Relaxed structures from a DFT study of an O vacancy near the interface of amorphous Al2O3 on amorphous In3GaZn2O8

They can include metastable forms and reference structures, such as a clean host or a free molecule. Learned potentials proposed many of the starting structures, and made any amorphous part.

A periodic cell (Al104Ga20In60O315Zn40, charge +1, net moment 1 μB), relaxed in HSE06:
539
Lattice="11 11 0 -11 11 0 0 0 26.1985" pbc="T T T"
O -3.466 9.463 0.245
O 7.541 9.471 0.242
O 0.326 10.072 0.203
O 0.327 21.05 0.199
In -2.745 3.523 0.395
In -2.775 14.52 0.409
O -5.467 7.173 0.613
O 5.513 7.191 0.585
In 2.584 3.746 0.659
In 2.584 14.754 0.661
Zn -4.079 11.223 0.797
Zn 6.931 11.234 0.794
Zn -7.402 11.332 0.773
Zn 3.596 11.346 0.765
O -1.755 5.174 1.018
O -1.754 16.159 1.016
Ga -5.262 16.315 1.034
Ga -5.257 5.292 1.053
In 3.45 7.471 1.089
O 1.3 7.716 1.128
In -1.623 9.091 1.088
O -4.999 14.186 1.127
O 5.995 14.203 1.144
In 3.465 18.457 1.097
O 1.313 18.705 1.133
In -1.615 20.084 1.072
O 3.871 5.221 1.409
In 0.107 6.004 1.42
O 3.871 16.219 1.423
In 0.103 17.003 1.409
Zn 0.066 2.4 1.615
Zn 0.054 13.408 1.607
O -1.807 2.253 1.703
O -7.725 9.662 1.745
O 3.267 9.678 1.737
O -1.818 13.255 1.714
Zn -9.664 9.699 1.948
Zn 1.331 9.723 1.948
O -7.69 13.026 1.919
O 3.299 13.035 1.919
O 1.056 3.963 2.269
O 1.052 14.968 2.266
O -1.534 7.486 2.403
O -5.134 11.128 2.432
O 5.864 11.125 2.421
O -1.522 18.479 2.394
O -2.134 10.495 2.594
O 8.871 10.489 2.574
O -10.123 11.777 2.567
O 0.866 11.798 2.582
Zn -2.527 5.723 2.723
O -4.462 16.676 2.735
Zn -2.52 16.716 2.72
O -4.466 5.668 2.757
In -5.629 13.128 2.772
In 5.364 13.121 2.77
O 3.913 7.267 3.136
O -7.081 7.259 3.152
Zn 4.133 5.173 3.412
Zn 4.141 16.167 3.43
Zn -2.116 2.702 3.535
Ga -0.664 11.084 3.517
Ga 10.338 11.072 3.502
Ga -8.64 12.519 3.475
Ga 2.354 12.537 3.483
O 0.58 6.492 3.6
In -6.735 9.428 3.582
O 0.258 9.436 3.632
In 4.27 9.441 3.567
Zn -2.111 13.695 3.552
O 0.587 17.489 3.606
O 0.264 20.427 3.64
O 7.172 12.951 3.946
O -1.551 4.487 4.016
O -3.83 12.953 3.955
O -1.546 15.484 4.02
Ga -0.787 7.724 4.11
In 7.267 10.694 4.144
Ga -0.778 18.723 4.103
O -4.858 8.928 4.201
O 6.145 8.927 4.181
In -3.733 10.694 4.163
O -6.253 14.509 4.178
O 4.744 14.494 4.178
In 0.658 4.423 4.306
Zn 2.324 7.094 4.291
O -7.473 11.324 4.296
O 3.531 11.34 4.285
In 0.663 15.427 4.307
Zn 2.328 18.087 4.302
O -0.947 1.472 4.604
In -4.555 6.902 4.588
In 6.446 6.901 4.57
O -0.957 12.466 4.642
O 2.674 5.258 4.823
O 2.681 16.253 4.845
O 1.782 2.563 4.88
O 1.777 13.572 4.9
O -2.447 7.133 5.002
O -2.443 18.13 4.986
O -8.053 8.68 5.242
O 2.952 8.696 5.221
Zn 1.194 9.484 5.378
Zn 1.194 20.477 5.397
O -2.177 10.163 5.618
O 8.829 10.169 5.582
In -4.678 13.874 5.62
In 6.313 13.881 5.609
O -4.133 4.991 5.678
O -4.123 15.984 5.671
O -0.147 8.09 5.885
O -0.152 19.082 5.893
Zn -6.655 11.485 6.046
O -4.632 11.487 6.007
Zn 4.328 11.512 6.04
O 6.344 11.488 5.98
In -2.03 4.975 6.05
In -2.025 15.97 6.052
In 3.131 3.863 6.196
O 5.175 6.93 6.242
In 3.106 14.879 6.248
O 0.117 4.85 6.277
O -5.823 6.929 6.271
O 0.124 15.84 6.285
Zn 1.172 1.576 6.522
In -1.84 12.027 6.515
In 9.165 12.045 6.47
Zn 1.157 12.596 6.54
O -6.477 13.373 6.597
O 4.518 13.394 6.617
O -2.885 2.938 6.745
In -2.101 8.396 6.846
O -2.872 13.935 6.761
In -2.105 19.393 6.81
O -9.831 10.641 6.888
O 1.171 10.659 6.86
Zn 0.387 6.566 7.057
In -7.104 8.234 7.128
In 3.901 8.251 7.099
Zn 0.381 17.559 7.067
Zn -5.134 5.458 7.308
Zn -5.134 16.465 7.29
O -0.395 2.032 7.481
O -0.399 13.006 7.548
O -1.643 6.402 7.638
O -6.665 10.26 7.601
O 4.321 10.298 7.608
O -1.644 17.399 7.64
O 2.13 2.817 7.742
O 1.798 7.754 7.85
O 2.131 13.809 7.794
O 7.184 8.726 7.916
O 1.787 18.739 7.883
O 4.181 4.695 8.05
O -3.808 8.734 7.983
In -4.54 10.746 8.009
In 6.467 10.748 7.975
O 4.173 15.701 8.092
Ga 0.942 9.458 8.202
Ga 0.941 20.451 8.239
O 8.38 11.549 8.385
O -2.623 11.558 8.45
In -7.001 13.518 8.684
In 4.027 13.521 8.709
O -0.797 9.116 8.765
In -3.239 13.778 8.848
In 7.795 13.761 8.841
O -0.806 20.128 8.815
O -4.17 4.81 8.917
O -5.053 12.703 8.912
O 5.967 12.697 8.93
O -4.168 15.812 8.905
In 0.373 2.997 9.096
Zn -2.357 5.585 9.247
O -6.62 7.995 9.233
O 4.399 8.001 9.171
In 0.368 13.96 9.159
Zn -2.364 16.592 9.252
O -1.557 3.829 9.709
Zn 2.272 7.523 9.799
In 6.552 8.118 9.799
O 1.871 9.642 9.8
In -7.032 10.066 9.841
In 4.007 10.101 9.825
O -1.576 14.833 9.791
Zn 2.26 18.477 9.83
In -4.43 8.143 9.878
O -9.164 9.617 9.854
In 4.779 5.218 10.007
O -7.691 12.025 9.962
In 4.844 16.213 10.04
O 6.125 10.15 10.139
O 3.302 12.089 10.082
O -4.925 10.168 10.185
In 9.293 11.068 10.168
O -0.096 1.291 10.325
Ga -0.866 8.073 10.328
In -1.746 11.15 10.271
O 1.787 3.79 10.378
O -2.498 7.189 10.411
O -0.069 12.289 10.44
O -2.508 18.201 10.405
Ga -0.849 19.04 10.364
O 1.764 14.71 10.477
O 0.52 6.955 10.647
Zn 1.561 11.34 10.739
Zn -9.438 11.44 10.662
O -6.421 14.27 10.697
O 4.638 14.272 10.722
O 0.507 17.864 10.663
Zn -5.12 12.622 10.902
Zn 5.992 12.633 10.926
O -3.097 12.719 10.893
O 7.995 12.666 10.878
O 3.188 6.321 11.023
O -4.993 6.515 11.144
O 5.982 6.508 11.092
O 3.202 17.283 11.066
O -1.191 9.528 11.515
O -1.159 20.512 11.53
Ga 3.037 13.725 11.556
Ga -8.049 13.861 11.568
In 1.384 5.362 11.828
In -1.77 2.967 11.868
O 3.823 9.502 11.919
In -1.971 14.075 11.904
In 1.434 16.293 11.872
O -7.278 9.536 12.015
Zn -3.129 6.418 12.163
Zn -3.222 17.546 12.176
In -6.528 7.487 12.278
In 4.471 7.465 12.271
O -8.89 12.381 12.297
O -0.149 3.998 12.429
O 2.08 12.3 12.407
O -3.031 4.551 12.618
O -0.135 14.72 12.579
O -4.792 8.553 12.722
O -5.649 12.232 12.701
O 5.365 12.192 12.68
O -3.018 15.681 12.716
O 2.882 4.184 12.843
O 6.251 8.47 12.751
Zn -5.486 10.343 12.794
Zn 5.545 10.289 12.776
O 2.847 15.033 12.882
Ga 0.579 12.967 13.123
O -1.105 12.297 13.226
O -0.958 1.418 13.314
Ga -1.105 9.029 13.309
Ga -1.086 20.005 13.318
O -2.316 7.632 13.518
Ga 0.862 1.479 13.603
In 2.461 9.547 13.56
O -2.288 18.61 13.551
In -8.536 9.454 13.656
O 0.617 19.42 13.748
O 0.597 8.515 13.834
O 0.742 16.705 13.913
O 0.825 5.745 13.967
O 3.388 7.589 13.978
O 3.39 18.508 13.99
Al -0.043 4.252 14.149
Ga 5.917 13.014 14.2
Ga -5.089 13.053 14.213
O 5.69 14.86 14.23
Al -3.473 4.204 14.288
O -5.332 14.899 14.266
Al -0.086 15.249 14.312
Zn 3.824 4.466 14.394
O -3.279 13.463 14.448
Al -3.519 15.261 14.357
Zn 3.869 15.438 14.364
O 7.717 13.405 14.466
In -3.912 8.505 14.598
In 7.124 8.51 14.623
O -9.621 10.988 14.559
O 0.95 2.925 14.741
O -4.637 10.468 14.683
O 6.357 10.451 14.682
O 0.844 13.819 14.75
Al 0.728 7.138 14.947
O -1.513 9.986 14.87
O 9.415 9.953 14.851
Al 0.721 18.103 14.921
O -1.553 4.493 15.043
In -1.851 12.103 15.21
In 9.162 12.094 15.219
O -1.581 15.499 15.205
O -3.727 5.686 15.363
O -3.741 16.728 15.421
O -7.954 9.363 15.719
O 3.029 9.427 15.658
Al -7.381 7.608 15.835
Al 3.623 7.641 15.805
O 4.03 5.793 15.901
O -0.81 7.259 15.88
O -5.395 7.667 15.945
O -5.743 12.587 15.933
O 5.262 12.567 15.931
O 4.047 16.737 15.894
O -0.782 18.272 15.885
Al -2.035 5.961 15.958
O 5.598 7.699 15.965
Al -2.072 17.053 16.052
O 1.911 6.905 16.199
O 1.911 17.828 16.152
O 3.013 3.555 16.287
Al -1.24 8.961 16.314
Al -9.167 10.544 16.264
Al -4.851 11.071 16.301
Al 6.159 11.065 16.298
O 2.996 14.485 16.278
Al -1.226 19.978 16.32
Al -5.24 5.845 16.398
Al 5.73 5.878 16.432
Al 1.224 2.667 16.503
Al 1.202 13.598 16.503
O 8.093 8.409 16.637
O -2.937 8.499 16.615
Al 1.935 10.374 16.566
O -0.606 2.083 16.684
Al 2.362 5.22 16.71
O -0.641 13.057 16.716
Al 2.37 16.16 16.678
O -3.177 11.437 16.783
O 7.839 11.393 16.801
O 2.019 12.064 16.78
O -8.941 12.168 16.878
O 0.632 15.322 16.94
O 0.289 20.749 16.929
O 0.648 4.34 17.044
O 0.316 9.687 16.985
Al -6.465 13.879 16.961
Al 4.54 13.857 16.951
O -5.288 15.204 17.241
O 5.724 15.175 17.234
Al -1.242 14.632 17.327
Al -1.226 3.592 17.395
O -5.515 9.846 17.386
O 5.496 9.852 17.398
O -2.119 5.169 17.539
Al -4.475 8.278 17.485
Al 6.535 8.28 17.504
O -2.124 16.22 17.62
O -7.187 7.749 17.838
O -2.969 13.929 17.813
O 8.038 13.892 17.825
O 3.811 7.782 17.867
O -4.39 6.414 17.959
O -4.418 17.431 17.992
Al -3.741 4.461 18.115
Al -3.761 15.484 18.136
O -8.419 10.281 18.2
Al -6.938 9.402 18.319
O 2.624 10.249 18.258
Al 7.91 12.239 18.349
Al -3.096 12.269 18.331
Al 4.137 9.393 18.405
O 4.183 13.012 18.443
O 2.507 16.306 18.426
O 2.527 5.337 18.461
O -6.804 13.053 18.456
Al -8.466 12.159 18.71
Al 2.536 12.15 18.739
O 1.417 13.58 18.698
Al 0.825 20.651 18.664
O 1.42 2.601 18.808
Al 0.772 9.616 18.768
Al 2.668 17.969 18.927
Al 2.691 6.987 18.977
Al 1.086 4.397 19.09
O -0.779 14.532 19.136
Al 1.071 15.388 19.075
O 1.304 19.028 19.142
O -0.809 3.515 19.186
O 1.3 8.014 19.206
O -4.204 8.559 19.238
O -4.541 11.643 19.151
O 6.457 11.63 19.169
O 6.783 8.572 19.259
O -0.884 9.12 19.323
O -0.865 20.129 19.256
O -1.685 11.913 19.353
O 9.322 11.911 19.366
O 0.027 16.793 19.429
Al -0.12 1.877 19.541
O 0.014 5.777 19.462
O 0.796 11.243 19.533
Al -0.131 12.877 19.484
O -10.221 11.234 19.554
Al -3.818 6.828 19.688
Al -3.818 17.839 19.717
O -3.523 4.767 19.867
Al -0.38 7.448 19.942
O -3.537 15.778 19.884
Al -1.59 16.083 19.904
Al -0.36 18.476 19.896
Al -1.592 5.056 19.958
O -2.109 6.828 20.037
Al -5.938 12.581 19.968
Al 5.065 12.57 19.974
O -2.101 17.85 20.018
O -6.505 9.389 20.113
O 4.513 9.396 20.171
Al -4.662 10.021 20.269
Al 6.362 10.031 20.317
Al -1.573 10.402 20.28
Al 9.467 10.383 20.261
O -7.674 11.92 20.395
O 3.333 11.914 20.409
O 3.396 17.799 20.519
O 3.419 6.816 20.571
O 1.815 4.348 20.91
O -5.104 6.421 20.859
O 5.909 6.428 20.901
O 1.817 15.32 20.867
O -5.11 13.864 20.979
O 5.887 13.872 20.963
O -3.078 10.247 21.063
O 7.96 10.247 21.071
O 0.437 12.947 21.218
O 0.429 1.925 21.277
Al -6.218 7.795 21.272
Al 4.81 7.798 21.338
Al -4.89 15.664 21.337
Al 6.105 15.673 21.321
O -5.465 11.397 21.364
O 5.549 11.409 21.39
O -8.936 9.845 21.541
O 2.031 9.859 21.529
Al -7.228 10.523 21.461
Al 3.757 10.51 21.501
Al -10.059 11.21 21.458
Al 0.924 11.242 21.487
O -1.186 4.658 21.636
O 0.104 7.462 21.648
O -1.197 15.671 21.591
Al 2.909 16.518 21.616
O 0.118 18.466 21.608
Al 2.918 5.528 21.661
O 10.4 10.425 21.73
O -0.627 10.466 21.739
O -4.886 8.82 21.938
O 6.151 8.837 21.973
Al 1.349 3.124 22.091
Al 1.338 14.131 22.079
O 4.327 4.594 22.225
O 4.331 15.611 22.195
Al -4.512 12.694 22.311
Al 6.484 12.726 22.306
Al 1.659 8.195 22.395
Al 1.669 19.17 22.38
Al 0.08 5.779 22.533
Al 0.059 16.786 22.491
O -7.416 8.252 22.575
O 3.586 8.342 22.586
Al -3.511 9.6 22.644
Al 7.537 9.618 22.663
O -2.854 13.318 22.688
O 8.142 13.325 22.695
O -3.851 4.88 22.829
O 1.855 6.348 22.805
O -3.85 15.876 22.839
O 1.835 17.305 22.77
Al -2.205 4.131 22.987
O -8.274 13.424 23.015
O 2.734 13.477 23.009
Al -2.196 15.149 22.968
O 0.62 4.078 23.337
O -7.052 10.924 23.277
O 3.949 10.966 23.29
O 0.572 15.063 23.314
O -2.086 8.912 23.447
Al -0.626 10.004 23.421
O -10.012 11.418 23.43
O 1.005 11.489 23.403
Al -0.569 21.016 23.426
O -4.033 11.095 23.538
Al -6.887 14.4 23.518
Al 4.121 14.449 23.519
O -2.049 19.927 23.466
O 7.002 11.118 23.563
O -5.446 13.392 23.688
O 5.556 13.421 23.685
O -1.25 16.907 23.725
O -1.234 5.905 23.758
O 0.7 8.859 23.855
Al -8.381 11.86 23.875
Al 2.629 11.922 23.88
O 0.713 19.809 23.852
O 4.973 6.494 24.034
O -6.048 6.422 24.103
Al -4.494 5.768 24.241
Al -6.904 7.895 24.206
Al 4.095 7.947 24.214
Al -4.496 16.791 24.231
Al -5.629 10.801 24.333
Al 5.382 10.839 24.338
Al 8.526 12.527 24.256
Al -2.443 12.573 24.261
Al -1.812 7.396 24.406
Al -1.8 18.4 24.401
O -1.193 11.337 24.543
O -1.67 3.371 24.601
O 9.807 11.334 24.558
O -1.684 14.378 24.597
O -3.501 7.127 24.832
O -5.66 9.095 24.798
O 5.337 9.137 24.812
O -3.495 18.147 24.827
Al 0.065 3.828 24.97
Al 0.055 14.828 24.961
O 2.764 8.064 25.339
Al 0.509 11.595 25.34
O -7.013 14.382 25.301
O 3.987 14.402 25.302
O 2.777 19.037 25.344
Al 0.508 0.589 25.358
O -8.673 11.596 25.548
O 2.323 11.621 25.544
O -4.424 4.621 25.584
Al 0.964 8.427 25.618
O -3.557 12.796 25.634
O 7.441 12.802 25.645
Al -5.339 13.567 25.585
Al 5.67 13.604 25.59
O -4.437 15.658 25.588
Al 0.979 19.399 25.614
O -0.794 7.804 25.774
Al -4.503 8.217 25.818
Al 6.498 8.236 25.808
O -5.833 11.751 25.822
O 5.166 11.785 25.825
O 0.413 13.308 25.844
O -0.779 18.768 25.78
O 0.438 2.307 25.851
O 1.011 4.921 25.98
O 1.009 15.917 25.967
